Relaxed structures from a DFT study of interstitial Na at the extrinsic stacking fault on (111) in Ge (Fd-3m)

They can include metastable forms, forms that only their symmetry keeps from distorting, and reference structures, such as a clean host or a free molecule. Many lattices were held, and may come from another functional. Learned potentials proposed many of the starting structures, and made any amorphous part.

A periodic cell with the fault and a point defect at one site (168 Ge and 1 Na atoms, charge +1), relaxed in r2SCAN:
169
Lattice="12.0491 -6.9566 0 0 13.9131 0 0 0 22.9983" pbc="T T T"
Ge 12.046 -6.952 2.43
Ge 6.026 -3.473 2.43
Ge 10.03 -3.467 2.421
Ge 4.015 0.006 2.43
Ge 8.034 0.005 2.429
Ge 2.008 3.487 2.429
Ge 6.024 3.487 2.43
Ge 10.05 3.49 2.421
Ge -0.001 6.963 2.429
Ge 4.015 6.952 2.421
Ge 8.032 6.963 2.429
Ge 2.005 10.44 2.429
Ge 8.032 -4.633 3.248
Ge 12.04 -4.626 3.223
Ge 2.009 -1.152 3.246
Ge 6.023 -1.152 3.245
Ge 10.042 -1.152 3.248
Ge 4.016 2.324 3.245
Ge 8.041 2.33 3.223
Ge 2.006 5.804 3.248
Ge 6.026 5.804 3.247
Ge 10.04 5.805 3.247
Ge 0 9.28 3.248
Ge 4.016 9.272 3.224
Ge 8.025 -4.63 5.705
Ge 11.982 -4.593 5.675
Ge 6.038 -1.16 5.705
Ge 10.036 -1.147 5.705
Ge 4.016 2.341 5.705
Ge 8.1 2.365 5.675
Ge 2.005 5.797 5.705
Ge 6.027 5.797 5.705
Ge 10.045 5.81 5.705
Ge 4.016 9.206 5.676
Ge 0.007 9.283 5.705
Ge 1.994 12.753 5.706
Ge 8.04 -2.316 6.539
Ge 12.042 -2.296 6.538
Ge 1.919 1.219 6.501
Ge 6.116 1.22 6.501
Ge 10.059 1.165 6.539
Ge 12.042 4.64 6.539
Ge 4.017 4.653 6.539
Ge 8.041 4.661 6.539
Ge 1.999 8.109 6.538
Ge 6.035 8.109 6.539
Ge 10.024 8.122 6.539
Ge 4.016 11.499 6.502
Na 4.022 0.013 7.783
Ge 8.04 -2.316 9.017
Ge 12.042 -2.295 9.018
Ge 10.059 1.165 9.018
Ge 12.042 4.641 9.017
Ge 4.016 4.654 9.017
Ge 8.04 4.662 9.018
Ge 1.999 8.109 9.018
Ge 6.035 8.109 9.018
Ge 10.023 8.122 9.018
Ge 1.918 1.219 9.055
Ge 6.117 1.22 9.055
Ge 4.016 11.499 9.055
Ge 8.025 -4.63 9.851
Ge 11.981 -4.592 9.88
Ge 6.038 -1.16 9.851
Ge 10.036 -1.147 9.85
Ge 4.016 2.342 9.85
Ge 8.1 2.365 9.88
Ge 2.004 5.798 9.85
Ge 6.027 5.797 9.85
Ge 10.044 5.81 9.851
Ge 4.016 9.206 9.879
Ge 0.007 9.283 9.85
Ge 1.993 12.753 9.85
Ge 8.033 -4.631 12.304
Ge 12.041 -4.625 12.327
Ge 2.009 -1.151 12.305
Ge 6.024 -1.151 12.306
Ge 10.043 -1.15 12.304
Ge 4.017 2.326 12.305
Ge 8.042 2.332 12.327
Ge 2.007 5.806 12.303
Ge 6.027 5.805 12.304
Ge 10.04 5.806 12.304
Ge 0.001 9.282 12.304
Ge 4.017 9.273 12.326
Ge 12.046 -6.95 13.125
Ge 6.026 -3.472 13.124
Ge 10.031 -3.466 13.134
Ge 4.016 0.008 13.122
Ge 8.035 0.006 13.125
Ge 2.008 3.489 13.125
Ge 6.024 3.488 13.125
Ge 10.05 3.491 13.134
Ge -0.001 6.964 13.126
Ge 4.016 6.954 13.133
Ge 8.032 6.964 13.126
Ge 2.005 10.441 13.124
Ge 6.024 -3.471 15.604
Ge 10.037 -3.469 15.61
Ge -0.001 0.007 15.605
Ge 4.016 0.007 15.602
Ge 8.032 0.007 15.605
Ge 2.008 3.485 15.605
Ge 6.024 3.485 15.605
Ge 10.043 3.487 15.611
Ge -0.001 6.963 15.605
Ge 4.016 6.96 15.61
Ge 8.032 6.964 15.605
Ge 2.007 10.442 15.604
Ge 8.031 -4.631 16.425
Ge 2.009 -1.152 16.422
Ge 6.024 -1.152 16.422
Ge 10.041 -1.15 16.426
Ge -0.001 2.327 16.422
Ge 4.016 2.325 16.422
Ge 8.033 2.327 16.423
Ge 2.007 5.803 16.426
Ge 6.026 5.804 16.425
Ge 10.041 5.806 16.426
Ge 0.002 9.282 16.425
Ge 4.016 9.282 16.422
Ge 8.031 -4.632 18.882
Ge 12.048 -4.632 18.88
Ge 2.008 -1.153 18.879
Ge 6.022 -1.153 18.879
Ge 10.04 -1.152 18.882
Ge 4.015 2.323 18.879
Ge 8.032 2.325 18.881
Ge 2.006 5.803 18.882
Ge 6.024 5.802 18.882
Ge 10.04 5.804 18.882
Ge 0 9.281 18.882
Ge 4.015 9.281 18.88
Ge 10.04 -5.79 19.696
Ge 4.016 -2.312 19.695
Ge 8.031 -2.311 19.692
Ge 2.007 1.166 19.695
Ge 6.024 1.166 19.695
Ge 10.041 1.166 19.696
Ge -0.001 4.644 19.696
Ge 4.016 4.642 19.692
Ge 8.033 4.644 19.696
Ge 2.008 8.122 19.696
Ge 6.023 8.122 19.696
Ge 0.001 11.601 19.692
Ge 8.029 -2.312 22.149
Ge 4.015 4.641 22.149
Ge 0.001 11.602 22.149
Ge 10.039 -5.791 22.154
Ge 4.015 -2.313 22.153
Ge 12.047 -2.313 22.154
Ge 2.007 1.165 22.153
Ge 6.023 1.165 22.154
Ge 10.04 1.166 22.154
Ge 8.032 4.644 22.154
Ge 2.007 8.122 22.154
Ge 6.023 8.121 22.154
Ge 6.024 -3.471 22.969
Ge 10.036 -3.47 22.964
Ge 0 0.006 22.969
Ge 4.016 0.006 22.969
Ge 8.032 0.006 22.969
Ge 2.008 3.484 22.969
Ge 6.023 3.484 22.969
Ge 10.044 3.487 22.964
Ge -0.001 6.963 22.969
Ge 4.016 6.959 22.963
Ge 8.032 6.963 22.969
Ge 2.008 10.442 22.969

A periodic cell with the fault and a point defect at one site (168 Ge and 1 Na atoms, charge +1), relaxed in r2SCAN:
169
Lattice="12.0491 -6.9566 0 0 13.9131 0 0 0 22.9983" pbc="T T T"
Ge -0.001 0.001 2.292
Ge 6.025 -3.478 2.436
Ge 10.025 -3.463 2.429
Ge 4.035 0.007 2.429
Ge 8.032 0.001 2.436
Ge 2.023 3.493 2.429
Ge 6.022 3.478 2.436
Ge 10.035 3.459 2.429
Ge -0.001 6.959 2.436
Ge 4.015 6.957 2.436
Ge 8.012 6.964 2.429
Ge 2.012 10.415 2.429
Ge 2.046 -1.18 3.23
Ge -0.001 2.364 3.23
Ge 10.003 5.777 3.23
Ge 8.031 -4.636 3.261
Ge 6.032 -1.163 3.258
Ge 10.041 -1.149 3.258
Ge 4.017 2.321 3.261
Ge 8.025 2.316 3.258
Ge 2.008 5.807 3.258
Ge 6.017 5.794 3.258
Ge 0 9.275 3.261
Ge 4.024 9.272 3.258
Na 0 0 4.902
Ge 8.014 -4.627 5.719
Ge 6.048 -1.154 5.716
Ge 10.023 -1.139 5.716
Ge 4.031 2.329 5.719
Ge 8.022 2.296 5.716
Ge 12.047 2.301 5.719
Ge 2.023 5.818 5.716
Ge 5.998 5.802 5.716
Ge 4.023 9.253 5.716
Ge 12.047 -4.496 5.769
Ge 2.129 -1.23 5.769
Ge 9.918 5.728 5.768
Ge 10.004 -5.775 6.577
Ge 4.109 -2.371 6.59
Ge 8.041 -2.315 6.557
Ge 2.042 1.18 6.578
Ge 6.021 1.153 6.557
Ge 10.034 1.167 6.557
Ge 4.007 4.641 6.557
Ge 7.94 4.586 6.59
Ge -0.001 4.746 6.59
Ge 2.013 8.124 6.557
Ge 6.026 8.109 6.557
Ge -0.001 11.555 6.578
Ge 8.034 -2.318 9.036
Ge 6.023 1.158 9.036
Ge 10.039 1.162 9.036
Ge 4.014 4.638 9.036
Ge 2.009 8.118 9.036
Ge 6.025 8.114 9.036
Ge 10.034 -5.793 9.051
Ge 4.027 -2.325 9.063
Ge 2.014 1.164 9.051
Ge 8.021 4.632 9.062
Ge -0.001 4.651 9.062
Ge -0.001 11.588 9.051
Ge 8.025 -4.634 9.863
Ge 12.047 -4.635 9.856
Ge 2.009 -1.16 9.856
Ge 6.031 -1.157 9.865
Ge 10.033 -1.153 9.865
Ge 4.021 2.322 9.863
Ge 8.029 2.31 9.865
Ge 12.048 2.312 9.863
Ge 2.013 5.803 9.865
Ge 6.015 5.799 9.865
Ge 10.037 5.796 9.856
Ge 4.017 9.267 9.865
Ge 8.031 -4.636 12.314
Ge 2.011 -1.16 12.31
Ge 6.028 -1.158 12.316
Ge 10.039 -1.157 12.316
Ge 0 2.322 12.31
Ge 4.019 2.321 12.314
Ge 8.033 2.316 12.316
Ge 2.011 5.8 12.316
Ge 6.022 5.799 12.316
Ge 10.039 5.797 12.31
Ge 0 9.273 12.314
Ge 4.017 9.272 12.316
Ge 6.022 -3.477 13.131
Ge 10.039 -3.478 13.128
Ge 0 0 13.124
Ge 4.017 0 13.128
Ge 8.032 0 13.138
Ge 2.009 3.479 13.128
Ge 6.026 3.479 13.131
Ge 10.04 3.477 13.128
Ge 0 6.954 13.131
Ge 4.016 6.956 13.138
Ge 8.031 6.957 13.128
Ge 2.008 10.434 13.128
Ge 6.022 -3.478 15.607
Ge 10.04 -3.478 15.606
Ge 0 0 15.604
Ge 4.017 0 15.606
Ge 8.033 0 15.614
Ge 2.009 3.478 15.606
Ge 6.026 3.479 15.607
Ge 10.041 3.477 15.606
Ge 0 6.954 15.607
Ge 4.016 6.956 15.614
Ge 8.032 6.956 15.606
Ge 2.008 10.434 15.606
Ge 8.031 -4.637 16.421
Ge 2.009 -1.16 16.422
Ge 6.024 -1.159 16.427
Ge 10.042 -1.16 16.427
Ge 0.001 2.319 16.422
Ge 4.019 2.32 16.421
Ge 8.034 2.32 16.427
Ge 2.008 5.796 16.427
Ge 6.026 5.797 16.427
Ge 10.041 5.797 16.422
Ge 0.001 9.273 16.421
Ge 4.016 9.276 16.427
Ge 8.026 -4.634 18.875
Ge 2.01 -1.161 18.879
Ge 6.023 -1.159 18.883
Ge 10.04 -1.161 18.883
Ge 0 2.32 18.879
Ge 4.022 2.322 18.875
Ge 8.034 2.319 18.883
Ge 2.008 5.796 18.883
Ge 6.025 5.798 18.883
Ge 10.039 5.796 18.879
Ge 0 9.268 18.875
Ge 4.015 9.276 18.883
Ge 10.035 -5.794 19.682
Ge 4.017 -2.319 19.698
Ge 8.032 -2.318 19.696
Ge 2.014 1.163 19.682
Ge 6.026 1.161 19.696
Ge 10.041 1.158 19.696
Ge 0 4.638 19.697
Ge 4.018 4.639 19.696
Ge 8.033 4.638 19.698
Ge 2.008 8.114 19.696
Ge 6.023 8.117 19.696
Ge 0 11.587 19.682
Ge 10.018 -5.784 22.137
Ge 2.03 1.173 22.136
Ge 0 11.568 22.136
Ge 4.018 -2.32 22.155
Ge 8.029 -2.316 22.153
Ge 6.028 1.162 22.153
Ge 10.04 1.155 22.153
Ge -0.001 4.64 22.155
Ge 4.019 4.64 22.153
Ge 8.03 4.637 22.155
Ge 2.008 8.112 22.153
Ge 6.02 8.118 22.153
Ge 0 0 22.862
Ge 6.025 -3.478 22.975
Ge 10.039 -3.471 22.97
Ge 4.023 -0.001 22.969
Ge 8.033 0.001 22.975
Ge 2.01 3.486 22.97
Ge 6.024 3.479 22.976
Ge 10.036 3.473 22.97
Ge 0 6.958 22.976
Ge 4.016 6.957 22.975
Ge 8.026 6.956 22.97
Ge 2.013 10.43 22.97

A periodic cell with the fault and a point defect at one site (168 Ge and 1 Na atoms, charge +1), relaxed in r2SCAN:
169
Lattice="12.0491 -6.9566 0 0 13.9131 0 0 0 22.9983" pbc="T T T"
Ge 6.03 -3.475 2.433
Ge 10.045 -3.474 2.435
Ge 0.005 0.004 2.44
Ge 4.022 0.004 2.435
Ge 8.038 0.004 2.427
Ge 2.014 3.483 2.435
Ge 6.029 3.482 2.433
Ge 10.046 3.481 2.435
Ge 0.005 6.96 2.433
Ge 4.021 6.96 2.426
Ge 8.036 6.961 2.435
Ge 2.013 10.438 2.435
Ge 8.037 -4.633 3.247
Ge 6.033 -1.155 3.244
Ge 10.044 -1.153 3.244
Ge 4.023 2.324 3.247
Ge 8.037 2.32 3.243
Ge 2.016 5.804 3.244
Ge 6.027 5.802 3.244
Ge 0.005 9.278 3.247
Ge 4.023 9.277 3.244
Ge 2.016 -1.156 3.25
Ge 0.005 2.325 3.25
Ge 10.044 5.8 3.25
Ge 8.032 -4.631 5.702
Ge 2.015 -1.158 5.709
Ge 6.037 -1.154 5.699
Ge 10.039 -1.15 5.699
Ge 0.004 2.325 5.709
Ge 4.026 2.325 5.702
Ge 8.035 2.314 5.699
Ge 2.018 5.806 5.699
Ge 6.021 5.803 5.699
Ge 10.043 5.799 5.709
Ge 0.004 9.273 5.702
Ge 4.023 9.27 5.699
Ge 10.04 -5.79 6.515
Ge 4.032 -2.322 6.504
Ge 8.04 -2.315 6.529
Ge 2.019 1.166 6.515
Ge 6.029 1.161 6.528
Ge 10.045 1.165 6.528
Ge 4.019 4.642 6.528
Ge 8.026 4.635 6.503
Ge 0.005 4.654 6.503
Ge 2.014 8.121 6.528
Ge 6.031 8.117 6.529
Ge 0.005 11.591 6.515
Ge 10.011 -5.773 8.988
Ge 4.113 -2.369 8.977
Ge 8.046 -2.314 9.008
Ge 2.048 1.183 8.989
Ge 6.027 1.155 9.008
Ge 10.04 1.169 9.008
Ge 4.013 4.643 9.008
Ge 7.946 4.588 8.976
Ge 0.005 4.748 8.976
Ge 2.019 8.126 9.008
Ge 6.032 8.111 9.008
Ge 0.005 11.557 8.989
Ge 8.021 -4.625 9.846
Ge 2.134 -1.227 9.797
Ge 6.054 -1.152 9.848
Ge 10.029 -1.137 9.848
Ge 4.037 2.331 9.846
Ge 8.028 2.298 9.848
Ge 0.004 2.463 9.796
Ge 9.923 5.73 9.797
Ge 2.029 5.82 9.848
Ge 6.003 5.804 9.848
Ge 0.004 9.259 9.846
Ge 4.029 9.254 9.848
Na 0.004 0.004 10.668
Ge 8.038 -4.634 12.3
Ge 2.052 -1.179 12.33
Ge 6.038 -1.161 12.302
Ge 10.047 -1.146 12.302
Ge 4.022 2.322 12.3
Ge 8.03 2.318 12.301
Ge 0.006 2.367 12.33
Ge 2.014 5.81 12.302
Ge 6.022 5.795 12.302
Ge 10.008 5.778 12.331
Ge 0.006 9.278 12.3
Ge 4.031 9.274 12.302
Ge 6.032 -3.477 13.127
Ge 10.032 -3.46 13.134
Ge 4.041 0.007 13.134
Ge 8.037 0.003 13.127
Ge 2.027 3.497 13.134
Ge 6.027 3.48 13.127
Ge 10.04 3.461 13.134
Ge 0.005 6.962 13.127
Ge 4.021 6.959 13.127
Ge 8.017 6.964 13.134
Ge 2.019 10.417 13.134
Ge 0.005 0.002 13.275
Ge 6.029 -3.475 15.607
Ge 10.039 -3.47 15.613
Ge 4.029 0.007 15.613
Ge 8.038 0.003 15.607
Ge 2.02 3.486 15.613
Ge 6.03 3.482 15.607
Ge 10.046 3.473 15.613
Ge 0.005 6.959 15.607
Ge 4.021 6.96 15.607
Ge 8.031 6.964 15.613
Ge 2.014 10.43 15.613
Ge 0.005 0.003 15.723
Ge 8.035 -4.632 16.434
Ge 2.036 -1.169 16.448
Ge 6.034 -1.157 16.431
Ge 10.046 -1.152 16.431
Ge 0.006 2.349 16.448
Ge 4.025 2.324 16.434
Ge 8.035 2.321 16.431
Ge 2.014 5.805 16.431
Ge 6.027 5.799 16.431
Ge 10.024 5.788 16.448
Ge 0.006 9.275 16.434
Ge 4.025 9.277 16.431
Ge 8.036 -4.634 18.89
Ge 2.019 -1.16 18.902
Ge 6.031 -1.157 18.888
Ge 10.046 -1.155 18.888
Ge 0.004 2.329 18.903
Ge 4.022 2.322 18.89
Ge 8.036 2.321 18.888
Ge 2.013 5.802 18.888
Ge 6.028 5.799 18.888
Ge 10.039 5.797 18.902
Ge 0.005 9.278 18.889
Ge 4.022 9.278 18.888
Ge 10.044 -5.793 19.706
Ge 4.027 -2.319 19.709
Ge 8.039 -2.315 19.703
Ge 2.015 1.164 19.706
Ge 6.029 1.162 19.703
Ge 10.045 1.164 19.702
Ge 0.005 4.648 19.709
Ge 4.02 4.641 19.703
Ge 8.032 4.638 19.709
Ge 2.014 8.12 19.702
Ge 6.03 8.118 19.702
Ge 0.005 11.596 19.705
Ge 10.045 -5.794 22.163
Ge 4.023 -2.316 22.165
Ge 8.038 -2.316 22.159
Ge 2.013 1.163 22.164
Ge 6.029 1.162 22.159
Ge 10.046 1.164 22.159
Ge 0.005 4.643 22.165
Ge 4.02 4.641 22.159
Ge 8.035 4.64 22.164
Ge 2.013 8.121 22.159
Ge 6.03 8.119 22.159
Ge 0.005 11.598 22.163
Ge 6.032 -3.476 22.975
Ge 10.047 -3.474 22.976
Ge 0.005 0.004 22.979
Ge 4.022 0.004 22.977
Ge 8.038 0.004 22.97
Ge 2.014 3.483 22.976
Ge 6.028 3.481 22.975
Ge 10.046 3.482 22.976
Ge 0.005 6.963 22.975
Ge 4.021 6.96 22.97
Ge 8.037 6.96 22.976
Ge 2.014 10.439 22.976
